Relaxed structures: KNb0.75Sb0.25O3/NaTa0.25Nb0.75O3 on BaTiO3(001)

Each layer is strained to the substrate's lattice, and an alloy is one ordered cell. In a superlattice, the layers' middles were held while the interfaces relaxed.

Bulk NaTa0.25Nb0.75O3, strained in its (001) plane, started from a⁻a⁻c⁻ tilts (NaTa0.25Nb0.75O3), relaxed in r2SCAN:
{"group": "P-1", "cell": {"a": 5.649, "b": 5.649, "c": 7.722, "alpha": 90.01, "beta": 90.01, "gamma": 90.0}, "sites": [["Na", "2i", 0.0078, 0.4999, 0.2505], ["Na", "2i", 0.4927, 0.9999, 0.2506], ["Nb", "1b", 0, 0, 0.5], ["Nb", "1e", 0.5, 0.5, 0], ["Nb", "1h", 0.5, 0.5, 0.5], ["O", "2i", 0.0688, 0.9999, 0.7499], ["O", "2i", 0.2495, 0.2498, 0.0346], ["O", "2i", 0.2497, 0.7495, 0.4654], ["O", "2i", 0.2497, 0.7505, 0.0346], ["O", "2i", 0.2505, 0.2496, 0.4654], ["O", "2i", 0.4313, 0.4999, 0.7501], ["Ta", "1a", 0, 0, 0]]}

A superlattice of the two layers (11 K, 13 Na, 18 Nb, 72 O, 3 Sb and 3 Ta atoms), relaxed in r2SCAN:
120
Lattice="5.649 0 0 0 5.649 0 0.0056 -0.005 47.0068" pbc="T T T"
Nb 5.642 0.129 0.004
Nb 2.842 2.953 0.003
O 4.271 1.435 0.092
O 4.206 4.259 0.089
O 0.067 0.003 1.989
K 2.825 0.045 1.998
O 2.753 2.831 2.003
K 0.001 2.872 1.998
Nb 0.007 0.015 3.989
O 1.407 1.424 4.01
O 4.238 1.424 3.965
Sb 2.822 2.839 3.986
O 1.41 4.251 4.011
O 4.235 4.252 3.966
K 2.827 0.006 5.983
O 5.639 0.006 5.977
O 2.835 2.829 5.977
K 5.647 2.832 5.983
Nb 5.649 0 7.968
O 1.412 1.413 7.968
O 4.236 1.412 7.968
Nb 2.825 2.825 7.968
O 1.413 4.237 7.968
O 4.237 4.237 7.968
K 2.825 0 9.955
O 5.649 0 9.96
O 2.824 2.825 9.96
K 5.649 2.825 9.955
Nb 5.649 0 11.952
O 1.412 1.412 11.952
O 4.237 1.412 11.952
Sb 2.825 2.825 11.952
O 1.412 4.237 11.952
O 4.237 4.237 11.952
K 2.824 0 13.949
O 5.649 0 13.944
O 2.825 2.825 13.945
K 5.649 2.825 13.949
O 1.37 1.41 15.932
O 4.194 1.409 15.947
Nb 2.93 2.82 15.936
O 1.37 4.231 15.931
O 4.193 4.232 15.948
Nb 0.11 5.645 15.94
K 0.022 2.817 17.935
O 2.779 2.816 17.931
O 0.01 5.64 17.931
K 2.843 5.642 17.937
O 4.232 1.394 19.883
Sb 2.827 2.818 19.917
O 4.238 4.224 19.879
Nb 5.635 5.64 19.928
O 1.422 1.388 19.982
O 1.429 4.243 19.983
Na 2.846 0.108 21.854
O 2.937 2.781 21.884
K 5.646 2.833 21.881
O 5.497 5.62 21.9
O 1.545 1.253 23.706
O 1.357 4.126 23.745
Ta 0.04 0.112 23.866
Nb 2.813 2.944 23.858
O 4.361 1.457 24.045
O 4.173 4.269 24.011
Na 2.856 0.265 25.772
O 2.534 2.704 25.788
Na 5.625 3.083 25.802
O 0.301 5.517 25.805
O 4.467 1.604 27.47
O 4.01 4.427 27.471
Nb 0.029 0.21 27.716
Nb 2.802 3.033 27.714
O 1.587 1.215 27.955
O 1.244 4.034 27.958
O 3.207 2.798 29.637
O 5.269 5.622 29.637
Na 2.837 0.099 29.686
Na 5.643 2.922 29.69
O 1.411 1.41 31.297
O 1.413 4.238 31.297
Ta 5.651 -0.002 31.564
Nb 2.827 2.823 31.564
O 4.24 1.407 31.831
O 4.243 4.235 31.831
O 0.392 -0.002 33.495
O 2.438 2.823 33.493
Na 5.607 2.821 33.499
Na 2.869 5.645 33.499
O 4.237 1.408 35.157
O 4.241 4.232 35.157
Nb 5.652 -0.003 35.425
Nb 2.828 2.822 35.425
O 1.414 1.412 35.692
O 1.418 4.236 35.693
Na 2.786 -0.001 37.35
O 5.263 -0.004 37.355
Na 0.048 2.823 37.35
O 3.217 2.821 37.356
O 1.452 1.344 39.01
O 1.377 4.171 39.011
Ta 0.006 0.125 39.284
Nb 2.825 2.956 39.283
O 4.184 4.267 39.549
O 4.301 1.439 39.558
Na 2.834 0.028 41.188
O 2.449 2.776 41.206
Na 5.646 2.838 41.19
O 0.385 5.59 41.205
O 4.405 1.574 42.899
O 4.073 4.396 42.9
Nb 2.845 2.599 43.13
Nb 5.637 5.42 43.133
O 1.637 1.187 43.36
O 1.197 4.009 43.366
O 5.383 0.044 45.054
Na 5.652 2.687 45.075
O 3.094 2.864 45.067
Na 2.839 5.516 45.074
O 1.451 1.351 46.868
O 1.388 4.176 46.866
